Relaxed surfaces of Pd6ScZr (P4/mmm)

Miller indices refer to the conventional cell with roughly a = 4.0 Å, c = 8.0 Å. A slab's termination, or an adsorbate's site, needn't be the most stable one. Unless it was free, the lattice is the bulk crystal's, which may come from another functional.

A (112) slab (30 Pd, 5 Sc and 5 Zr atoms), relaxed in r2SCAN:
40
Lattice="5.6326 0 0 0 9.7641 0 0 0 24.2076" pbc="T T F"
Pd 2.816 1.629 7.497
Pd 1.398 4.07 7.537
Pd 4.234 4.07 7.537
Pd 1.413 8.98 7.515
Pd 4.22 8.98 7.515
Zr 0 1.649 7.634
Pd 0 6.513 7.555
Sc 2.816 6.515 7.603
Zr 2.816 0.013 9.729
Pd 0 0.015 9.809
Pd 1.408 2.444 9.808
Pd 4.224 2.444 9.808
Sc 0 4.892 9.759
Pd 2.816 4.897 9.808
Pd 1.412 7.342 9.812
Pd 4.221 7.342 9.812
Pd 1.41 0.819 12.1
Pd 4.223 0.819 12.1
Pd 0 3.266 12.104
Sc 2.816 3.266 12.104
Pd 1.41 5.713 12.108
Pd 4.223 5.713 12.108
Zr 0 8.148 12.104
Pd 2.816 8.148 12.104
Sc 0 1.639 14.449
Pd 2.816 1.634 14.4
Pd 1.408 4.087 14.4
Pd 4.224 4.087 14.4
Pd 0 6.516 14.399
Pd 1.412 8.953 14.396
Pd 4.221 8.953 14.396
Zr 2.816 6.518 14.478
Sc 2.816 0.017 16.604
Zr 0 4.882 16.573
Pd 0 0.018 16.653
Pd 1.398 2.461 16.67
Pd 4.234 2.461 16.67
Pd 2.816 4.902 16.711
Pd 1.413 7.315 16.692
Pd 4.22 7.315 16.692

A (001) slab (12 Pd, 2 Sc and 2 Zr atoms), relaxed in r2SCAN with the first 8 atoms held:
16
Lattice="3.9828 0 0 0 3.9828 0 0 0 28.9523" pbc="T T F"
Pd 1.991 0 11.478
Pd 0 1.991 11.478
Pd 0 0 13.477
Sc 1.991 1.991 13.477
Pd 1.991 0 15.476
Pd 0 1.991 15.476
Pd 0 0 17.464
Zr 1.991 1.991 17.464
Pd 1.991 0 7.567
Pd 0 1.991 7.567
Pd 0 0 9.477
Zr 1.991 1.991 9.466
Pd 1.991 0 19.485
Pd 0 1.991 19.485
Pd 0 0 21.41
Sc 1.991 1.991 21.372

A (113) slab (72 Pd, 12 Sc and 12 Zr atoms), relaxed in r2SCAN:
96
Lattice="5.6326 0 0 0 23.2374 0 0 0 26.5994" pbc="T T F"
Pd 2.816 21.227 7.646
Sc 0 21.239 7.715
Pd 1.394 0.374 8.007
Pd 4.239 0.374 8.007
Pd 1.401 12.091 8.067
Pd 4.231 12.091 8.067
Pd 0 2.729 8.475
Pd 2.816 14.408 8.47
Zr 2.816 2.747 8.617
Zr 0 14.34 8.618
Pd 1.416 5.114 8.986
Pd 4.217 5.114 8.986
Pd 1.387 16.765 8.973
Pd 4.245 16.765 8.973
Pd 0 19.169 9.348
Sc 2.816 19.134 9.399
Sc 0 7.509 9.541
Pd 2.816 7.491 9.487
Pd 1.397 9.9 9.896
Pd 4.235 9.9 9.896
Pd 1.409 21.534 9.953
Pd 4.224 21.534 9.953
Zr 0 0.719 10.337
Pd 2.816 0.696 10.425
Pd 0 12.286 10.417
Zr 2.816 12.341 10.378
Pd 1.407 3.078 10.901
Pd 4.225 3.078 10.901
Pd 1.41 14.71 10.891
Pd 4.223 14.71 10.891
Sc 2.816 5.487 11.32
Sc 0 17.108 11.328
Pd 0 5.483 11.376
Pd 2.816 17.11 11.352
Pd 1.416 19.492 11.833
Pd 4.217 19.492 11.833
Pd 1.408 7.878 11.868
Pd 4.225 7.878 11.868
Zr 0 10.235 12.272
Pd 2.816 10.263 12.321
Pd 0 21.888 12.339
Zr 2.816 21.887 12.392
Pd 1.405 1.03 12.828
Pd 4.228 1.03 12.828
Pd 1.406 12.648 12.814
Pd 4.226 12.648 12.814
Sc 0 3.426 13.305
Pd 2.816 3.427 13.305
Pd 0 15.045 13.294
Sc 2.816 15.047 13.294
Pd 1.41 5.825 13.786
Pd 4.223 5.825 13.786
Pd 1.412 17.442 13.772
Pd 4.221 17.442 13.772
Zr 0 19.823 14.208
Pd 0 8.21 14.278
Zr 2.816 8.238 14.327
Pd 2.816 19.822 14.261
Pd 1.408 10.594 14.732
Pd 4.224 10.594 14.732
Pd 1.4 22.218 14.766
Pd 4.232 22.218 14.766
Pd 0 1.363 15.247
Pd 2.816 12.989 15.223
Sc 2.816 1.365 15.272
Sc 0 12.986 15.28
Pd 1.407 3.763 15.708
Pd 4.226 3.763 15.708
Pd 1.409 15.395 15.699
Pd 4.223 15.395 15.699
Zr 0 6.132 16.222
Pd 2.816 6.187 16.183
Pd 0 17.776 16.174
Zr 2.816 17.753 16.263
Pd 1.408 20.176 16.646
Pd 4.225 20.176 16.646
Pd 1.419 8.573 16.704
Pd 4.214 8.573 16.704
Pd 0 10.982 17.112
Sc 2.816 10.964 17.059
Sc 0 22.576 17.201
Pd 2.816 22.541 17.251
Pd 1.429 1.708 17.626
Pd 4.203 1.708 17.626
Pd 1.401 13.358 17.614
Pd 4.232 13.358 17.614
Zr 2.816 4.133 17.981
Zr 0 15.725 17.982
Pd 0 4.064 18.129
Pd 2.816 15.744 18.125
Pd 1.415 6.381 18.533
Pd 4.218 6.381 18.533
Pd 1.422 18.098 18.593
Pd 4.21 18.098 18.593
Sc 2.816 20.471 18.884
Pd 0 20.483 18.953

A (111) slab (48 Pd, 8 Sc and 8 Zr atoms), relaxed in r2SCAN:
64
Lattice="5.6326 0 0 0 16.9165 0 0 0 25.6224" pbc="T T F"
Pd 2.816 15.929 7.647
Sc 0 15.882 7.713
Pd 1.413 13.605 8.201
Pd 4.22 13.605 8.201
Pd 1.387 5.123 8.277
Pd 4.246 5.123 8.277
Pd 2.816 2.797 8.84
Pd 0 11.265 8.816
Zr 0 2.885 8.952
Zr 2.816 11.304 8.965
Pd 1.387 0.524 9.423
Pd 4.246 0.524 9.423
Pd 1.412 8.954 9.472
Pd 4.22 8.954 9.472
Sc 2.816 15.024 10.122
Sc 0 6.592 10.169
Pd 2.816 6.611 10.171
Pd 0 15.054 10.187
Pd 1.412 4.239 10.841
Pd 4.221 4.239 10.841
Pd 1.407 12.678 10.829
Pd 4.226 12.678 10.829
Zr 2.816 1.887 11.448
Zr 0 10.309 11.383
Pd 0 1.878 11.476
Pd 2.816 10.334 11.496
Pd 1.409 8.004 12.153
Pd 4.223 8.004 12.153
Pd 1.41 16.466 12.151
Pd 4.223 16.466 12.151
Pd 0 5.648 12.821
Sc 2.816 5.672 12.777
Sc 0 14.076 12.845
Pd 2.816 14.101 12.802
Pd 1.407 3.283 13.472
Pd 4.226 3.283 13.472
Pd 1.407 11.745 13.469
Pd 4.226 11.745 13.469
Pd 2.816 0.954 14.146
Pd 0 9.415 14.127
Zr 0 0.945 14.174
Zr 2.816 9.44 14.239
Pd 1.409 7.071 14.793
Pd 4.223 7.071 14.793
Pd 1.405 15.51 14.781
Pd 4.228 15.51 14.781
Pd 2.816 4.695 15.435
Sc 0 4.725 15.5
Pd 0 13.138 15.452
Sc 2.816 13.156 15.453
Pd 1.429 2.308 16.2
Pd 4.203 2.308 16.2
Pd 1.404 10.794 16.151
Pd 4.229 10.794 16.151
Zr 0 8.444 16.657
Zr 2.816 16.863 16.67
Pd 0 0.035 16.782
Pd 2.816 8.484 16.806
Pd 1.43 14.626 17.346
Pd 4.203 14.626 17.346
Pd 1.403 6.143 17.421
Pd 4.229 6.143 17.421
Sc 2.816 3.866 17.909
Pd 0 3.82 17.976
